Relaxed point defects in Cd2Ge2As3P (C2)

Each is one defect in a periodic cell, named by the atoms that it adds and removes. Nearby atoms may have rearranged, and its site needn't be the most stable one. Unless it was free, the lattice is the bulk crystal's, which may come from another functional.

Bi in place of one Cd atom (As36BiCd23Ge24P12, charge +2, atomic moments summing to 0.5 μB), relaxed in r2SCAN+rVV10:
96
Lattice="-0.8662 8.8811 -10.4308 12.538 -5.9207 -0.0247 -7.1352 -5.9207 -10.4184" pbc="T T T"
As 0.65 -1.406 -19.441
As -5.605 1.564 -19.442
Ge 1.291 0.119 -17.675
Ge -4.916 2.998 -17.618
As 5.855 -1.288 -17.107
As -0.559 1.563 -17.075
Bi 3.704 -2.915 -16.356
Cd -2.543 0 -16.38
As 1.647 -1.144 -15.58
As -4.416 1.716 -15.622
Cd -6.247 -0.044 -14.961
Cd -0.154 -3.028 -14.899
Cd -0.056 2.986 -14.924
Cd 6.232 0.075 -14.842
As -2.06 -1.387 -14.203
As 4.216 1.596 -14.223
As -2.047 4.524 -14.211
As 4.281 -4.461 -14.103
Ge 2.307 -5.874 -13.678
Ge -3.901 -2.881 -13.667
Ge 2.389 0.141 -13.608
Ge -3.883 3.048 -13.649
P 0.474 -4.598 -13.015
P -5.78 -1.635 -13.024
P 6.771 -1.628 -13.044
P 0.468 1.342 -13.04
Ge 4.872 -8.8 -12.435
Ge -1.408 -5.854 -12.392
Ge 4.892 -2.828 -12.36
Ge -1.391 0.078 -12.382
Ge 4.881 3.063 -12.396
Ge -1.38 6.01 -12.409
As 3.03 -7.322 -11.87
As -3.248 -4.366 -11.858
As -3.25 1.546 -11.85
As 9.286 1.539 -11.899
As 3.011 4.513 -11.869
As 2.998 -1.412 -11.85
Cd 1.011 -8.859 -11.171
Cd -5.242 -5.911 -11.179
Cd 7.284 -5.91 -11.178
Cd 7.287 0.023 -11.159
Cd 0.996 -2.952 -11.14
Cd 1.024 2.975 -11.148
As 5.412 -10.133 -10.464
As -0.866 -7.17 -10.421
As 5.404 -4.211 -10.428
As -0.869 -1.246 -10.415
As 5.399 1.711 -10.44
As -0.886 4.669 -10.437
Cd 9.766 3.004 -9.792
Cd 3.495 -5.892 -9.718
Cd -2.753 -2.954 -9.713
Cd 3.515 0.014 -9.695
Cd -2.757 2.953 -9.694
Cd 3.527 5.919 -9.719
As 7.801 -7.326 -9.012
As 1.516 -4.358 -8.991
As 7.793 -1.416 -9.021
As 1.518 1.554 -9.001
Ge 5.91 -8.759 -8.531
Ge -0.334 -5.832 -8.461
Ge 5.933 -2.872 -8.459
Ge 5.926 3.047 -8.477
Ge -0.268 5.961 -8.477
Ge -0.327 0.08 -8.447
P 10.295 1.242 -7.979
P 4.052 -7.534 -7.83
P -2.214 -4.586 -7.823
P 4.054 -1.633 -7.831
P -2.216 1.315 -7.823
P 4.051 4.286 -7.832
Ge 8.44 -5.836 -7.2
Ge 2.177 -2.876 -7.185
Ge 8.401 0.05 -7.192
Ge 2.19 3.02 -7.19
As 6.587 -4.369 -6.662
As 6.574 1.547 -6.675
As 0.315 4.473 -6.659
As 0.319 -1.413 -6.647
Cd 4.574 -5.88 -5.96
Cd 10.847 -2.978 -5.97
Cd -1.675 -2.949 -5.942
Cd 4.572 0 -5.947
As 8.985 -7.165 -5.233
As 2.696 -4.201 -5.213
As 8.969 -1.271 -5.237
As 2.703 1.705 -5.212
Cd 7.059 -2.963 -4.502
Cd 0.814 0.001 -4.499
As 11.363 -4.373 -3.811
As 5.091 -1.402 -3.794
Ge 9.504 -5.83 -3.259
Ge 3.244 -2.875 -3.248
P 7.627 -4.587 -2.621
P 1.361 -1.634 -2.62

Bi in place of one Cd atom (As18BiCd11Ge12P6, charge +3), relaxed in HSE06:
48
Lattice="-3.5676 8.8811 -5.2092 3.5676 8.8811 5.2092 5.4028 0 -10.4432" pbc="T T T"
As 3.014 4.467 -11.888
As 3.109 10.518 -11.894
Bi 1.036 8.928 -11.108
As 5.391 13.604 -10.428
Cd 3.608 5.881 -9.797
Cd 3.548 11.896 -9.633
As 1.569 7.379 -8.911
Ge 5.86 3.07 -8.541
Ge 5.963 8.968 -8.469
Ge 6.005 14.879 -8.449
P 4.077 10.186 -7.851
P 4.043 16.115 -7.876
P 4.035 4.299 -7.826
Ge 2.155 3.059 -7.295
Ge 2.198 9.029 -7.162
Ge 2.123 14.901 -7.153
As 0.346 4.542 -6.659
As 6.57 7.463 -6.674
As 0.302 10.416 -6.659
Cd 4.563 5.957 -5.955
Cd 4.584 11.821 -5.96
Cd -1.687 8.876 -5.94
As 2.576 1.777 -5.201
As 2.685 7.65 -5.224
As 2.701 13.537 -5.249
Cd 7.071 8.924 -4.569
Cd 0.833 5.932 -4.48
Cd 0.817 11.828 -4.512
As 5.116 4.559 -3.804
As -1.165 7.479 -3.787
As 5.062 10.403 -3.811
As -1.182 13.336 -3.733
Ge 3.196 8.974 -3.25
Ge 3.151 14.84 -3.277
Ge 3.302 3.083 -3.199
P 1.365 4.24 -2.648
P 1.332 10.219 -2.603
P 1.335 16.099 -2.591
Ge -0.518 3.034 -1.99
Ge -0.478 8.9 -1.967
Ge -0.556 14.888 -1.968
As 3.837 7.465 -1.461
Cd 1.89 5.861 -0.72
Cd 1.886 11.876 -0.725
As 0.003 1.709 -0.032
As 0.046 7.629 0.014
Cd 4.297 8.797 0.733
As 2.394 10.445 1.419

Bi in place of one Cd atom (As18BiCd11Ge12P6, charge +2, atomic moments summing to 0.5 μB), relaxed in HSE06:
48
Lattice="-3.5676 8.8811 -5.2092 3.5676 8.8811 5.2092 5.4028 0 -10.4432" pbc="T T T"
As 3.019 4.475 -11.892
As 3.137 10.521 -11.896
Bi 0.988 8.925 -11.14
Cd 3.598 5.886 -9.781
Cd 3.539 11.891 -9.635
As 1.572 7.382 -8.896
Ge 5.9 3.071 -8.522
Ge 5.945 8.969 -8.463
Ge 5.992 14.842 -8.488
P 4.04 16.043 -7.948
P 4.052 4.292 -7.828
P 4.067 10.195 -7.831
Ge 2.161 3.072 -7.265
Ge 2.193 9.011 -7.16
Ge 2.143 14.872 -7.18
As 0.326 4.527 -6.67
As 6.584 7.457 -6.683
As 0.306 10.424 -6.665
Cd 4.571 5.952 -5.956
Cd -1.685 8.882 -5.934
Cd 4.588 11.831 -5.941
As 2.52 1.839 -5.167
As 2.69 7.642 -5.219
As 2.701 13.546 -5.237
Cd 7.08 8.913 -4.569
Cd 0.819 5.926 -4.497
Cd 0.817 11.83 -4.506
As 5.084 4.534 -3.802
As -1.178 7.47 -3.781
As 5.079 10.409 -3.792
Ge 3.217 8.962 -3.253
Ge 3.17 14.859 -3.265
Ge 3.246 3.1 -3.191
P 1.341 4.293 -2.609
P 1.35 10.202 -2.616
P 1.34 16.112 -2.593
Ge -0.516 3.038 -1.981
Ge -0.482 8.915 -1.974
Ge -0.538 14.877 -1.972
As 3.879 7.467 -1.462
Cd 1.895 5.911 -0.711
Cd 1.899 11.839 -0.738
As 0.008 1.716 -0.018
As 0.029 7.643 0.013
As 0.011 13.552 -0.013
Cd 4.303 8.816 0.734
As 2.394 4.488 1.449
As 2.381 10.44 1.433

Bi in place of one Cd atom (As18BiCd11Ge12P6, charge +1), relaxed in HSE06:
48
Lattice="-3.5676 8.8811 -5.2092 3.5676 8.8811 5.2092 5.4028 0 -10.4432" pbc="T T T"
As 3.024 4.491 -11.898
As 3.159 10.531 -11.906
Bi 0.949 8.942 -11.188
Cd 3.584 5.905 -9.772
Cd 3.538 11.889 -9.647
As 1.576 7.42 -8.911
Ge 5.937 3.083 -8.513
Ge 5.943 8.989 -8.461
Ge 5.992 14.809 -8.536
P 4.065 15.979 -7.997
P 4.07 4.297 -7.837
P 4.068 10.213 -7.814
Ge 2.179 3.086 -7.223
Ge 2.189 9.013 -7.164
Ge 2.181 14.853 -7.215
As 0.324 4.531 -6.689
As 6.603 7.465 -6.692
As 0.306 10.445 -6.667
Cd 4.595 5.951 -5.959
Cd -1.676 8.895 -5.934
Cd 4.605 11.842 -5.916
As 2.709 7.644 -5.225
As 2.713 13.561 -5.233
As 2.504 1.897 -5.13
Cd 7.107 8.89 -4.554
Cd 0.827 5.923 -4.512
Cd 0.835 11.838 -4.502
As 5.067 4.516 -3.802
As -1.176 7.462 -3.791
As 5.121 10.418 -3.772
Ge 3.258 8.956 -3.262
Ge 3.198 14.891 -3.267
Ge 3.199 3.133 -3.183
P 1.327 4.355 -2.56
P 1.379 10.179 -2.635
P 1.35 16.129 -2.603
Ge -0.511 3.057 -1.973
Ge -0.486 8.933 -1.992
Ge -0.515 14.875 -1.978
As 3.936 7.474 -1.467
Cd 1.932 11.807 -0.766
Cd 1.91 5.982 -0.693
As 0.046 13.503 -0.051
As 0.015 1.729 -0.01
As 0.016 7.674 0.012
Cd 4.332 8.849 0.726
As 2.415 4.516 1.424
As 2.388 10.448 1.437

Bi in place of one Cd atom (As18BiCd11Ge12P6, atomic moments summing to 0.6 μB), relaxed in HSE06:
48
Lattice="-3.5676 8.8811 -5.2092 3.5676 8.8811 5.2092 5.4028 0 -10.4432" pbc="T T T"
As 3.55 10.917 -11.997
As 3.024 4.481 -11.898
Bi 1.291 9.3 -11.435
As 5.372 13.48 -10.464
As 5.332 7.665 -10.436
Cd 3.39 5.976 -9.747
Cd 3.468 11.876 -9.487
As 1.365 7.522 -9.061
Ge 5.955 3.161 -8.596
Ge 5.949 8.945 -8.463
Ge 5.942 14.807 -8.518
P 4.038 4.304 -7.885
P 4.064 10.142 -7.767
P 4.07 15.989 -7.844
Ge 2.205 3.028 -7.199
Ge 2.151 8.917 -7.219
Ge 2.175 14.844 -7.161
As 6.599 7.447 -6.659
As 0.312 4.427 -6.627
As 0.336 10.423 -6.63
Cd 4.581 5.912 -5.977
Cd -1.669 8.874 -5.947
Cd 4.589 11.844 -5.918
As 2.686 7.606 -5.243
As 2.681 13.52 -5.186
As 2.701 1.794 -5.144
Cd 0.79 5.915 -4.508
Cd 7.124 8.822 -4.463
Cd 0.779 11.842 -4.455
As 5.012 4.535 -3.757
As -1.214 7.462 -3.769
As 5.146 10.408 -3.794
Ge 3.283 8.953 -3.303
Ge 3.218 14.82 -3.198
Ge 3.193 3.086 -3.149
P 1.304 4.31 -2.575
P 1.41 10.154 -2.64
P 1.351 16.064 -2.575
Ge -0.53 3.018 -1.966
Ge -0.483 8.963 -2.005
Ge -0.545 14.848 -1.989
As 3.935 7.497 -1.478
Cd 1.856 6.07 -0.799
Cd 1.856 11.771 -0.722
As 0.002 1.696 -0.001
Cd 4.452 8.822 0.728
As 2.391 4.633 1.302
As 2.424 10.387 1.438

Bi in place of one Cd atom (As18BiCd11Ge12P6, charge -1), loosely relaxed in HSE06:
48
Lattice="-3.5676 8.8811 -5.2092 3.5676 8.8811 5.2092 5.4028 0 -10.4432" pbc="T T T"
As 4.009 11.129 -11.989
As 3.015 4.512 -11.901
Bi 1.436 9.577 -11.736
As 5.373 7.587 -10.395
As 5.293 13.517 -10.426
Cd 3.299 6.045 -9.746
Cd 3.396 11.667 -9.507
As 1.287 7.644 -9.179
Ge 5.971 8.919 -8.454
Ge 5.932 14.872 -8.505
Ge 5.761 2.944 -8.408
P 3.935 4.341 -7.908
P 4.079 16.073 -7.783
P 4.082 10.084 -7.696
Ge 2.147 3.06 -7.173
Ge 2.134 8.863 -7.228
Ge 2.206 14.856 -7.143
As 6.589 7.414 -6.656
As 0.349 10.416 -6.626
Cd 4.574 5.873 -5.979
Cd -1.678 8.873 -5.946
Cd 4.581 11.872 -5.898
As 2.811 1.754 -5.209
As 2.691 7.57 -5.239
As 2.653 13.524 -5.155
Cd 0.745 5.934 -4.506
Cd 7.131 8.81 -4.498
Cd 0.684 11.859 -4.42
As 5.091 4.509 -3.763
As 5.172 10.413 -3.786
As -1.214 7.522 -3.713
Ge 3.31 8.948 -3.32
Ge 3.242 3.065 -3.182
Ge 3.259 14.868 -3.202
P 1.438 10.121 -2.658
P 1.331 4.286 -2.626
P 1.344 16.053 -2.585
Ge -0.53 3.034 -1.983
Ge -0.562 14.821 -2.03
Ge -0.435 8.955 -1.895
As 3.928 7.473 -1.487
As 3.799 13.316 -1.404
Cd 1.898 5.986 -0.772
Cd 1.768 11.772 -0.717
As -0.018 1.696 -0.03
Cd 4.503 8.816 0.705
As 2.216 4.533 1.361
As 2.449 10.377 1.42

Bi in place of one Cd atom (As18BiCd11Ge12P6, charge -3), loosely relaxed in HSE06:
48
Lattice="-3.5676 8.8811 -5.2092 3.5676 8.8811 5.2092 5.4028 0 -10.4432" pbc="T T T"
As 2.952 10.347 -12.1
Bi 0.263 9.811 -10.997
As 5.379 1.75 -10.438
As 5.293 7.821 -10.447
Cd 3.369 6.103 -9.894
Cd 3.329 11.631 -9.855
As 1.321 7.61 -9.106
As 1.492 13.307 -8.945
Ge 5.985 3.158 -8.555
Ge 5.902 14.795 -8.59
Ge 5.881 9.054 -8.411
P 4.103 4.436 -8.075
P 3.917 10.166 -7.847
P 4.226 16.128 -7.694
Ge 2.549 2.817 -7.352
Ge 2.277 14.901 -7.254
Ge 2.099 8.896 -7.201
As 0.574 4.275 -6.689
As 6.585 7.41 -6.678
As 6.556 13.366 -6.748
As 0.31 10.396 -6.52
Cd 4.506 11.876 -6.063
Cd 4.588 5.807 -5.967
Cd -1.739 8.871 -5.894
As 2.718 7.577 -5.247
As 2.71 13.601 -5.227
As 1.688 2.31 -4.615
Cd 0.902 5.766 -4.52
Cd 7.159 8.747 -4.46
Cd 0.923 11.835 -4.43
As 5.161 10.402 -4.016
As -1.123 7.333 -3.84
Ge 3.346 8.985 -3.344
Ge 3.343 14.767 -3.171
Ge 3.124 3.139 -2.946
P 1.484 10.151 -2.605
P 1.426 15.985 -2.521
P 1.334 4.506 -2.315
Ge -0.481 8.991 -2.131
Ge -0.479 3.09 -1.961
Ge -0.505 14.816 -1.949
As 3.956 7.483 -1.536
Cd 2.015 11.755 -0.662
Cd 1.847 6.236 -0.545
As -0.034 13.366 -0.055
Cd 4.631 8.632 0.726
As 2.491 4.555 1.37
As 2.529 10.312 1.515

Bi in place of one Cd atom (As18BiCd11Ge12P6, charge -2, atomic moments summing to 0.6 μB), relaxed in HSE06:
48
Lattice="-3.5676 8.8811 -5.2092 3.5676 8.8811 5.2092 5.4028 0 -10.4432" pbc="T T T"
As 3.014 10.427 -12.046
Bi 0.339 9.741 -11.155
As 5.383 1.728 -10.431
As 5.327 7.752 -10.429
Cd 3.375 6.06 -9.828
Cd 3.425 11.738 -9.804
As 1.328 7.593 -9.126
Ge 5.99 3.154 -8.562
Ge 5.928 14.827 -8.545
Ge 5.896 9.011 -8.418
P 4.089 4.37 -8.014
P 3.954 10.162 -7.861
P 4.184 16.123 -7.733
Ge 2.481 2.772 -7.378
Ge 2.116 8.89 -7.225
Ge 2.266 14.889 -7.243
As 0.552 4.303 -6.718
As 6.577 7.403 -6.673
As 6.56 13.372 -6.716
As 0.338 10.389 -6.525
Cd 4.492 11.893 -6.077
Cd 4.56 5.826 -5.96
Cd -1.713 8.874 -5.898
As 2.679 7.571 -5.258
As 2.69 13.594 -5.225
As 1.835 2.284 -4.71
Cd 0.858 5.759 -4.524
Cd 7.122 8.771 -4.478
Cd 0.913 11.819 -4.418
As 5.098 10.39 -4.044
As -1.128 7.373 -3.808
As 5.045 4.443 -3.736
Ge 3.305 8.968 -3.349
Ge 3.322 14.784 -3.185
Ge 3.141 3.127 -2.939
P 1.457 10.151 -2.58
P 1.414 16.002 -2.52
P 1.325 4.466 -2.346
Ge -0.488 8.976 -2.06
Ge -0.501 3.07 -1.946
Ge -0.508 14.827 -1.943
As 3.991 7.511 -1.521
Cd 2.018 11.792 -0.685
Cd 1.905 6.195 -0.583
As 0.008 13.423 -0.024
Cd 4.531 8.697 0.785
As 2.495 4.555 1.378
As 2.459 10.349 1.492

Ti in place of one Cd atom (As18Cd11Ge12P6Ti, atomic moments summing to 1.5 μB), relaxed in r2SCAN+rVV10:
48
Lattice="-3.5676 8.8811 -5.2092 3.5676 8.8811 5.2092 5.4028 0 -10.4432" pbc="T T T"
As 3.025 4.496 -11.888
As 2.934 10.368 -11.898
Ti 0.999 8.904 -11.159
As 5.374 13.545 -10.437
Cd 3.474 5.97 -9.749
Cd 3.497 11.796 -9.738
As 1.459 7.546 -9.069
Ge 5.901 3.076 -8.466
Ge 5.96 8.959 -8.456
Ge 5.936 14.88 -8.471
P 4.017 4.328 -7.862
P 4.079 10.205 -7.832
P 4.088 16.145 -7.726
Ge 2.157 3.064 -7.213
Ge 2.196 8.965 -7.209
Ge 2.167 14.881 -7.21
As 0.302 4.528 -6.682
As 0.333 10.423 -6.655
As 6.613 7.484 -6.624
Cd 4.595 5.927 -5.957
Cd 4.569 11.861 -5.951
Cd -1.67 8.879 -5.923
As 2.777 1.71 -5.265
As 2.705 7.632 -5.232
As 2.658 13.543 -5.234
Cd 0.83 5.917 -4.513
Cd 0.792 11.821 -4.475
Cd 7.126 8.891 -4.436
As 5.087 4.497 -3.802
As -1.166 7.454 -3.765
As 5.085 10.432 -3.802
Ge 3.224 8.968 -3.259
Ge 3.21 14.886 -3.287
Ge 3.231 3.026 -3.247
P 1.35 4.273 -2.632
P 1.349 10.201 -2.591
P 1.352 16.135 -2.611
Ge -0.515 3.032 -1.978
Ge -0.523 8.951 -1.95
Ge -0.521 14.893 -1.963
As 3.874 7.459 -1.463
Cd 1.893 5.891 -0.737
Cd 1.878 11.86 -0.718
As 0.017 1.726 0.005
As 0.024 7.616 0.017
Cd 4.433 8.882 0.684
As 2.42 10.42 1.421
As 2.382 4.514 1.455

Ti in place of one Cd atom (As18Cd11Ge12P6Ti, charge -2, atomic moments summing to 1.4 μB), loosely relaxed in r2SCAN+rVV10:
48
Lattice="-3.5676 8.8811 -5.2092 3.5676 8.8811 5.2092 5.4028 0 -10.4432" pbc="T T T"
As 3.023 4.469 -11.892
As 2.559 10.353 -11.757
Ti 0.69 8.883 -11.268
As 5.4 7.662 -10.432
Cd 3.478 5.993 -9.778
Cd 3.466 11.774 -9.74
As 1.44 7.592 -9.253
Ge 5.954 8.96 -8.45
Ge 5.954 14.795 -8.531
Ge 5.895 3.066 -8.395
P 4.027 4.373 -7.872
P 4.084 10.215 -7.816
P 4.123 16.041 -7.773
Ge 2.185 8.936 -7.292
Ge 2.197 3.102 -7.165
Ge 2.198 14.83 -7.205
As 0.322 4.562 -6.688
As 6.641 7.486 -6.613
As 0.349 10.418 -6.648
Cd 4.594 5.946 -5.95
Cd -1.612 8.819 -5.886
Cd 4.595 11.829 -5.898
As 2.719 7.652 -5.262
As 2.687 1.741 -5.181
As 2.667 13.508 -5.21
Cd 0.795 5.991 -4.504
Cd 7.292 8.877 -4.441
Cd 0.827 11.766 -4.408
As 5.062 4.486 -3.794
As 5.286 10.441 -3.778
As -1.212 7.484 -3.655
Ge 3.365 9.009 -3.317
Ge 3.244 14.923 -3.306
Ge 3.192 3.052 -3.199
P 1.329 4.336 -2.611
P 1.441 10.082 -2.614
P 1.354 16.125 -2.603
Ge -0.496 3.034 -1.959
Ge -0.515 14.865 -1.994
Ge -0.65 9.14 -1.881
As 3.938 7.458 -1.494
Cd 1.917 11.809 -0.814
Cd 1.894 5.969 -0.72
As -0.019 13.452 -0.067
As 0.129 1.751 0.011
Cd 4.38 8.863 0.703
As 2.384 4.496 1.427
As 2.403 10.44 1.419

Ti in place of one Cd atom (As18Cd11Ge12P6Ti, charge -4), loosely relaxed in r2SCAN+rVV10:
48
Lattice="-3.5676 8.8811 -5.2092 3.5676 8.8811 5.2092 5.4028 0 -10.4432" pbc="T T T"
As 2.105 10.12 -11.548
Ti 0.125 8.776 -11.44
As 5.343 13.342 -10.508
Cd 3.504 6.15 -9.909
Cd 3.379 11.643 -9.777
As 1.295 7.649 -9.637
Ge 5.968 14.755 -8.573
Ge 5.923 8.97 -8.454
Ge 5.896 3.084 -8.23
P 4.056 15.927 -7.965
P 4.045 4.566 -7.943
P 3.997 10.119 -7.832
Ge 2.078 8.738 -7.398
Ge 2.248 3.283 -7.236
Ge 2.24 14.658 -7.235
As 0.345 10.386 -6.754
As 0.335 4.644 -6.702
As 6.562 13.343 -6.683
As 6.681 7.493 -6.62
Cd 4.587 11.735 -5.957
Cd 4.552 6.063 -5.933
Cd -1.588 8.838 -5.842
As 2.328 1.87 -5.229
As 2.765 7.806 -5.173
As 2.621 13.354 -5.217
Cd 0.909 6.054 -4.477
Cd 7.38 8.964 -4.519
Cd 0.706 11.668 -4.417
As 5.019 4.448 -3.871
As 5.372 10.509 -3.768
As -1.199 7.467 -3.636
Ge 3.297 14.884 -3.417
Ge 3.133 3.052 -3.261
Ge 3.494 9.066 -3.192
P 1.472 10.059 -2.595
P 1.421 4.468 -2.511
P 1.425 15.982 -2.46
Ge -0.518 14.788 -1.994
Ge -0.435 3.121 -1.928
Ge -0.773 9.283 -1.883
As 4.546 7.737 -1.362
Cd 1.989 11.804 -0.848
Cd 2.285 6.27 -0.703
As 0.106 7.735 -0.073
As 0.22 1.868 0.05
Cd 4.321 8.807 1.08
As 2.337 4.548 1.356
As 2.378 10.486 1.457

Ti in place of one Cd atom (As18Cd11Ge12P6Ti, charge -3, atomic moments summing to 0.8 μB), relaxed in r2SCAN+rVV10:
48
Lattice="-3.5676 8.8811 -5.2092 3.5676 8.8811 5.2092 5.4028 0 -10.4432" pbc="T T T"
As 3.028 4.467 -11.873
As 2.38 10.219 -11.444
Ti 0.5 8.834 -11.292
Cd 3.479 6.044 -9.784
Cd 3.505 11.806 -9.688
As 1.414 7.661 -9.317
Ge 5.968 14.779 -8.521
Ge 5.952 8.947 -8.424
Ge 5.953 3.032 -8.225
P 4.042 4.41 -7.887
P 4.091 10.21 -7.782
P 4.093 15.991 -7.817
Ge 2.171 8.953 -7.307
Ge 2.207 3.177 -7.172
Ge 2.201 14.779 -7.192
As 0.302 4.579 -6.658
As 6.681 7.511 -6.564
As 0.361 10.449 -6.639
Cd 4.606 5.978 -5.963
Cd -1.58 8.81 -5.877
Cd 4.598 11.83 -5.872
As 2.736 7.68 -5.264
As 2.563 1.782 -5.184
As 2.648 13.473 -5.172
Cd 0.788 6.049 -4.475
Cd 7.468 8.944 -4.446
Cd 0.766 11.764 -4.332
As 5.052 4.489 -3.81
As 5.408 10.464 -3.778
As -1.237 7.52 -3.607
Ge 3.46 9.069 -3.348
Ge 3.276 14.925 -3.304
Ge 3.182 3.055 -3.212
P 1.344 4.372 -2.599
P 1.475 10.01 -2.64
P 1.382 16.122 -2.588
Ge -0.498 14.877 -2.001
Ge -0.476 3.037 -1.943
Ge -0.729 9.246 -1.829
As 4.029 7.51 -1.518
Cd 1.928 11.753 -0.867
Cd 1.957 6.044 -0.731
As 0.016 13.443 -0.073
As 0.271 1.847 0.041
As 0.014 7.689 0.006
Cd 4.322 8.846 0.757
As 2.361 4.561 1.418
As 2.365 10.451 1.424

Ti in place of one Cd atom (As18Cd11Ge12P6Ti, charge -1, atomic moments summing to 2 μB), relaxed in r2SCAN+rVV10:
48
Lattice="-3.5676 8.8811 -5.2092 3.5676 8.8811 5.2092 5.4028 0 -10.4432" pbc="T T T"
As 3.008 4.484 -11.893
As 2.845 10.335 -11.841
Ti 0.858 8.887 -11.249
As 5.409 7.644 -10.428
Cd 3.467 5.978 -9.769
Cd 3.471 11.778 -9.736
As 1.456 7.572 -9.166
Ge 5.96 8.969 -8.455
Ge 5.933 14.822 -8.523
Ge 5.904 3.062 -8.428
P 4.026 4.343 -7.869
P 4.074 10.206 -7.822
P 4.116 16.083 -7.765
Ge 2.177 3.082 -7.18
Ge 2.182 8.94 -7.245
Ge 2.191 14.859 -7.208
As 0.311 4.543 -6.677
As 0.332 10.423 -6.666
As 6.623 7.48 -6.627
Cd 4.595 5.932 -5.95
Cd -1.665 8.875 -5.917
Cd 4.57 11.842 -5.926
As 2.804 1.741 -5.225
As 2.718 7.648 -5.229
As 2.664 13.533 -5.216
Cd 0.818 5.959 -4.512
Cd 0.797 11.806 -4.472
Cd 7.16 8.883 -4.433
As 5.074 4.495 -3.793
As 5.132 10.434 -3.774
As -1.199 7.459 -3.749
Ge 3.237 14.908 -3.289
Ge 3.197 3.067 -3.217
Ge 3.263 8.963 -3.247
P 1.327 4.329 -2.606
P 1.375 10.176 -2.603
P 1.356 16.122 -2.603
Ge -0.515 3.05 -1.964
Ge -0.56 8.994 -1.951
Ge -0.517 14.873 -1.979
As 3.916 7.457 -1.438
Cd 1.891 5.942 -0.711
Cd 1.906 11.831 -0.743
As 0.033 1.74 0.013
As -0.027 13.481 -0.045
Cd 4.473 8.9 0.704
As 2.375 4.502 1.439
As 2.438 10.425 1.43

Ti in place of one Cd atom (As18Cd11Ge12P6Ti, charge +1, atomic moments summing to 0.8 μB), relaxed in r2SCAN+rVV10:
48
Lattice="-3.5676 8.8811 -5.2092 3.5676 8.8811 5.2092 5.4028 0 -10.4432" pbc="T T T"
As 3.028 4.487 -11.881
As 2.932 10.381 -11.897
Ti 0.997 8.916 -11.164
As 5.382 13.548 -10.438
Cd 3.475 5.964 -9.754
Cd 3.509 11.812 -9.731
As 1.45 7.547 -9.075
Ge 5.89 3.083 -8.482
Ge 5.98 8.957 -8.45
Ge 5.95 14.863 -8.464
P 4.014 4.332 -7.858
P 4.092 10.208 -7.848
P 4.095 16.135 -7.701
Ge 2.16 3.052 -7.253
Ge 2.199 9 -7.221
Ge 2.146 14.889 -7.181
As 0.314 4.512 -6.673
As 0.33 10.433 -6.659
As 6.614 7.48 -6.615
Cd 4.587 5.942 -5.96
Cd 4.572 11.855 -5.963
Cd -1.674 8.885 -5.935
As 2.802 1.731 -5.269
As 2.685 7.636 -5.253
As 2.66 13.53 -5.233
Cd 0.826 5.916 -4.511
Cd 0.781 11.82 -4.47
Cd 7.126 8.889 -4.427
As 5.109 4.525 -3.806
As -1.175 7.453 -3.779
As 5.067 10.413 -3.818
Ge 3.192 8.963 -3.265
Ge 3.203 14.866 -3.283
Ge 3.255 3.058 -3.237
P 1.354 4.276 -2.634
P 1.316 10.202 -2.584
P 1.355 16.122 -2.608
Ge -0.509 3.03 -1.98
Ge -0.525 14.89 -1.959
Ge -0.535 8.912 -1.944
As 3.861 7.475 -1.456
Cd 1.894 5.887 -0.732
Cd 1.88 11.852 -0.714
As 0.01 1.722 0.004
As 0.023 7.605 0.034
Cd 4.459 8.877 0.695
As 2.441 10.419 1.419
As 2.379 4.512 1.461
